Relaxed crystal structures

Ba5In2NbO10 (P4/mmm), relaxed in r2SCAN:
{"group": "P4/mmm", "cell": {"a": 4.205, "c": 17.368}, "sites": [["Ba", "1c", 0.5, 0.5, 0], ["Ba", "2h", 0.5, 0.5, 0.2219], ["Ba", "2g", 0, 0, 0.3896], ["In", "2g", 0, 0, 0.1236], ["Nb", "1d", 0.5, 0.5, 0.5], ["O", "4i", 0, 0.5, 0.107], ["O", "2g", 0, 0, 0.2457], ["O", "2h", 0.5, 0.5, 0.3867], ["O", "2e", 0, 0.5, 0.5]]}

Ba4LaIn2HfO10 (P4/mmm), relaxed in r2SCAN:
{"group": "P4/mmm", "cell": {"a": 4.217, "c": 16.983}, "sites": [["La", "1c", 0.5, 0.5, 0], ["Ba", "2h", 0.5, 0.5, 0.2221], ["Ba", "2g", 0, 0, 0.3851], ["In", "2g", 0, 0, 0.1097], ["Hf", "1d", 0.5, 0.5, 0.5], ["O", "4i", 0, 0.5, 0.0915], ["O", "2g", 0, 0, 0.2347], ["O", "2h", 0.5, 0.5, 0.3764], ["O", "2e", 0, 0.5, 0.5]]}

Ba4LaIn2HfO10 (P4/mmm), no spin, relaxed in r2SCAN:
{"group": "P4/mmm", "cell": {"a": 5.96, "c": 16.975}, "sites": [["Ba", "2g", 0, 0, 0.1122], ["Ba", "2h", 0.5, 0.5, 0.1177], ["Ba", "4i", 0, 0.5, 0.2785], ["La", "2e", 0, 0.5, 0.5], ["In", "2g", 0, 0, 0.3801], ["In", "2h", 0.5, 0.5, 0.4039], ["Hf", "2f", 0, 0.5, 0], ["O", "2g", 0, 0, 0.2583], ["O", "2h", 0.5, 0.5, 0.274], ["O", "4i", 0, 0.5, 0.1237], ["O", "4j", 0.2512, 0.2512, 0], ["O", "8r", 0.2406, 0.2406, 0.4088]]}

Ba3InIrO3 (P4/nmm), relaxed in r2SCAN:
{"group": "P4/nmm", "origin": 2, "cell": {"a": 4.005, "c": 21.245}, "sites": [["Ir", "2a", 0.75, 0.25, 0], ["In", "2c", 0.25, 0.25, 0.0801], ["O", "2c", 0.25, 0.25, 0.1845], ["Ba", "2c", 0.25, 0.25, 0.8227], ["Ba", "2c", 0.25, 0.25, 0.3081], ["O", "2c", 0.25, 0.25, 0.6948], ["O", "2c", 0.25, 0.25, 0.4367], ["Ba", "2c", 0.25, 0.25, 0.5641]]}

KInZr2Te4 (R-3m), relaxed in r2SCAN:
{"group": "R-3m", "cell": {"a": 4.146, "c": 49.656}, "sites": [["K", "3a", 0, 0, 0], ["In", "3b", 0, 0, 0.5], ["Zr", "6c", 0, 0, 0.2488], ["Te", "6c", 0, 0, 0.1199], ["Te", "6c", 0, 0, 0.3832]]}

Ba4LaIn2SnO10 (P4/mmm), relaxed in r2SCAN:
{"group": "P4/mmm", "cell": {"a": 4.217, "c": 16.952}, "sites": [["La", "1c", 0.5, 0.5, 0], ["Ba", "2h", 0.5, 0.5, 0.2246], ["Ba", "2g", 0, 0, 0.3879], ["In", "2g", 0, 0, 0.111], ["Sn", "1d", 0.5, 0.5, 0.5], ["O", "4i", 0, 0.5, 0.0907], ["O", "2g", 0, 0, 0.2355], ["O", "2h", 0.5, 0.5, 0.3767], ["O", "2e", 0, 0.5, 0.5]]}

Ba4AcIn2SnO10 (P4/mmm), relaxed in r2SCAN:
{"group": "P4/mmm", "cell": {"a": 4.24, "c": 17.048}, "sites": [["Ac", "1c", 0.5, 0.5, 0], ["Ba", "2h", 0.5, 0.5, 0.2267], ["Ba", "2g", 0, 0, 0.3893], ["In", "2g", 0, 0, 0.1152], ["Sn", "1d", 0.5, 0.5, 0.5], ["O", "4i", 0, 0.5, 0.0957], ["O", "2g", 0, 0, 0.2386], ["O", "2h", 0.5, 0.5, 0.3784], ["O", "2e", 0, 0.5, 0.5]]}

Ba4AcIn2SnO10 (P4/mmm), relaxed in r2SCAN:
{"group": "P4/mmm", "cell": {"a": 5.999, "c": 16.984}, "sites": [["Ba", "2g", 0, 0, 0.1085], ["Ba", "2h", 0.5, 0.5, 0.1137], ["Ba", "4i", 0, 0.5, 0.2747], ["In", "2g", 0, 0, 0.376], ["In", "2h", 0.5, 0.5, 0.3986], ["Ac", "2e", 0, 0.5, 0.5], ["Sn", "2f", 0, 0.5, 0], ["O", "2g", 0, 0, 0.2547], ["O", "2h", 0.5, 0.5, 0.2703], ["O", "4i", 0, 0.5, 0.1213], ["O", "4j", 0.2521, 0.2521, 0], ["O", "8r", 0.2407, 0.2407, 0.4043]]}

Ba4AcIn2SnO10 (P4/mmm), relaxed in PBEsol:
{"group": "P4/mmm", "cell": {"a": 4.214, "c": 17.065}, "sites": [["Ac", "1c", 0.5, 0.5, 0], ["Ba", "2h", 0.5, 0.5, 0.2293], ["Ba", "2g", 0, 0, 0.3905], ["In", "2g", 0, 0, 0.1187], ["Sn", "1d", 0.5, 0.5, 0.5], ["O", "4i", 0, 0.5, 0.0931], ["O", "2g", 0, 0, 0.2413], ["O", "2h", 0.5, 0.5, 0.3757], ["O", "2e", 0, 0.5, 0.5]]}

Ba4PbAcIn2O10 (P4/mmm), relaxed in PBEsol:
{"group": "P4/mmm", "cell": {"a": 4.253, "c": 17.235}, "sites": [["Ac", "1c", 0.5, 0.5, 0], ["Ba", "2h", 0.5, 0.5, 0.2272], ["Ba", "2g", 0, 0, 0.3879], ["In", "2g", 0, 0, 0.1176], ["Pb", "1d", 0.5, 0.5, 0.5], ["O", "4i", 0, 0.5, 0.0902], ["O", "2g", 0, 0, 0.2378], ["O", "2h", 0.5, 0.5, 0.3657], ["O", "2e", 0, 0.5, 0.5]]}

Ra2Ba2AcIn2SnO10 (P4/mmm), no spin, relaxed in r2SCAN:
{"group": "P4/mmm", "cell": {"a": 4.254, "c": 17.282}, "sites": [["Ac", "1c", 0.5, 0.5, 0], ["Ra", "2h", 0.5, 0.5, 0.2268], ["Ba", "2g", 0, 0, 0.3906], ["In", "2g", 0, 0, 0.1151], ["Sn", "1d", 0.5, 0.5, 0.5], ["O", "4i", 0, 0.5, 0.0938], ["O", "2g", 0, 0, 0.2382], ["O", "2h", 0.5, 0.5, 0.381], ["O", "2e", 0, 0.5, 0.5]]}

Ba8Ac2In5SbO20 (Pmmm), relaxed in r2SCAN:
{"group": "Pmmm", "cell": {"a": 6.009, "b": 6.018, "c": 16.961}, "sites": [["Ba", "2q", 0, 0, 0.1087], ["Ba", "2t", 0.5, 0.5, 0.114], ["Ba", "2r", 0, 0.5, 0.2756], ["Ba", "2s", 0.5, 0, 0.2745], ["In", "2q", 0, 0, 0.3763], ["In", "2t", 0.5, 0.5, 0.3988], ["Ac", "1g", 0, 0.5, 0.5], ["Ac", "1d", 0.5, 0, 0.5], ["Sb", "1e", 0, 0.5, 0], ["In", "1b", 0.5, 0, 0], ["O", "2q", 0, 0, 0.2548], ["O", "2t", 0.5, 0.5, 0.2704], ["O", "2r", 0, 0.5, 0.1193], ["O", "2s", 0.5, 0, 0.1244], ["O", "4y", 0.2382, 0.2658, 0], ["O", "8A", 0.2401, 0.2411, 0.4043]]}
